Relaxed structures: P63/mmc Ru(0001) on Fd-3m Bi2Ru2O7(111)

7 cells of Ru(0001) on 1 of Bi2Ru2O7(111), with [41-50] along [10-1]; the film is strained by +1.7% and +1.7% in the plane and −0.7% along its normal. The learned potential PET-MAD placed the film on the substrate, for up to three pairs of terminations. DFT then relaxed up to 6 Å on each side of the interface, with the rest of the substrate held and the rest of the film rigid, and the same atoms of each slab alone.

The strained slab of P63/mmc Ru(0001) alone (Ru42), relaxed in r2SCAN+rVV10:
42
Lattice="7.2593 0 0 -3.6296 6.2867 0 0 0 24" pbc="T T F"
Ru 5.691 0.309 6.798
Ru 1.024 1.207 6.798
Ru 3.617 2.105 6.798
Ru -1.05 3.003 6.798
Ru 1.542 3.901 6.798
Ru 4.135 4.799 6.798
Ru -0.532 5.698 6.798
Ru 7.247 0.007 8.813
Ru 2.58 0.905 8.813
Ru 5.173 1.803 8.813
Ru 0.506 2.701 8.813
Ru 3.099 3.599 8.813
Ru -1.568 4.497 8.813
Ru 1.024 5.396 8.813
Ru 5.692 0.306 10.923
Ru 1.026 1.204 10.923
Ru 3.619 2.102 10.923
Ru -1.048 3 10.923
Ru 1.544 3.898 10.923
Ru 4.137 4.796 10.923
Ru -0.53 5.694 10.923
Ru 7.25 0.004 13.048
Ru 2.584 0.902 13.048
Ru 5.176 1.8 13.048
Ru 0.51 2.699 13.048
Ru 3.102 3.597 13.048
Ru -1.564 4.495 13.048
Ru 1.028 5.393 13.048
Ru 5.694 0.304 15.184
Ru 1.027 1.202 15.184
Ru 3.619 2.1 15.184
Ru -1.047 2.998 15.184
Ru 1.545 3.896 15.184
Ru 4.138 4.794 15.184
Ru -0.529 5.693 15.184
Ru 7.25 0.006 17.218
Ru 2.583 0.904 17.218
Ru 5.176 1.802 17.218
Ru 0.509 2.7 17.218
Ru 3.102 3.598 17.218
Ru -1.565 4.496 17.218
Ru 1.028 5.394 17.218

The interface (Bi8O28Ru50), relaxed in r2SCAN+rVV10:
86
Lattice="7.2593 0 0 -3.6296 6.2867 0 0 0 35.84" pbc="T T F"
O 1.497 5.06 6.532
O 0.074 2.598 6.573
O -1.335 5.053 6.554
Bi 3.403 6.183 6.572
Ru -1.693 3.223 6.938
O 5.162 1.256 6.997
Ru 1.819 3.17 6.999
O 3.666 3.843 6.985
Ru 0.018 6.275 6.999
O 2.302 1.332 7.454
O 3.614 6.281 8.652
O -1.49 3.326 8.845
O 1.535 3.338 8.892
O 0.022 5.948 8.891
Bi 1.84 1.062 9.715
Ru 0.012 4.2 9.824
Bi 5.561 1.068 9.977
Bi 3.681 4.293 9.99
O 3.661 2.12 10.471
O -0.034 2.484 10.86
O -1.491 5.014 10.864
O 1.513 5.06 10.866
O 5.806 0.852 12.289
O 3.643 4.528 12.313
O 1.468 0.859 12.367
Ru 0.019 2.09 12.816
Ru 1.791 5.243 12.827
Ru -1.764 5.291 12.784
Bi 3.527 2.163 12.887
O 0.024 5.777 13.115
O 1.508 3.312 13.212
O -1.506 3.357 13.315
O -0.129 1.613 14.642
O 2.305 5.347 14.73
O -2.151 5.503 14.709
O 3.702 2.458 15.132
Bi -1.672 3.514 15.582
Ru 0.022 0.087 15.749
Bi 1.955 3.503 16.06
Bi 3.574 0.427 16.504
O 1.297 1.12 16.831
O 3.924 4.66 16.803
O 5.834 0.624 16.932
O -0.018 3.958 17.72
Ru 5.785 0.181 18.912
Ru 1.132 0.99 18.883
Ru 3.666 1.903 18.931
Ru -1.063 2.754 18.919
Ru 1.632 3.694 18.901
Ru 4.11 4.601 18.878
Ru -0.487 5.517 18.938
Ru -0.469 1.315 20.947
Ru 2.106 2.21 20.948
Ru 2.612 4.898 20.941
Ru -2.048 5.784 20.943
Ru 4.181 0.41 20.953
Ru 4.696 3.112 20.96
Ru 0.021 3.986 21.009
Ru 3.659 1.91 23.048
Ru 5.747 0.111 23.064
Ru 1.073 1 23.064
Ru -1.014 2.789 23.066
Ru 1.601 3.705 23.057
Ru 4.172 4.61 23.069
Ru -0.496 5.508 23.053
Ru 4.179 0.407 25.186
Ru -0.488 1.305 25.186
Ru 2.105 2.203 25.186
Ru 4.698 3.101 25.186
Ru 0.031 3.999 25.186
Ru 2.623 4.897 25.186
Ru -2.043 5.795 25.186
Ru 5.734 0.109 27.322
Ru 1.068 1.007 27.322
Ru 3.66 1.905 27.322
Ru -1.007 2.803 27.322
Ru 1.586 3.701 27.322
Ru 4.179 4.599 27.322
Ru -0.488 5.497 27.322
Ru 4.18 0.408 29.356
Ru -0.486 1.306 29.356
Ru 2.106 2.204 29.356
Ru 4.699 3.102 29.356
Ru 0.032 4 29.356
Ru 2.625 4.898 29.356
Ru -2.042 5.796 29.356
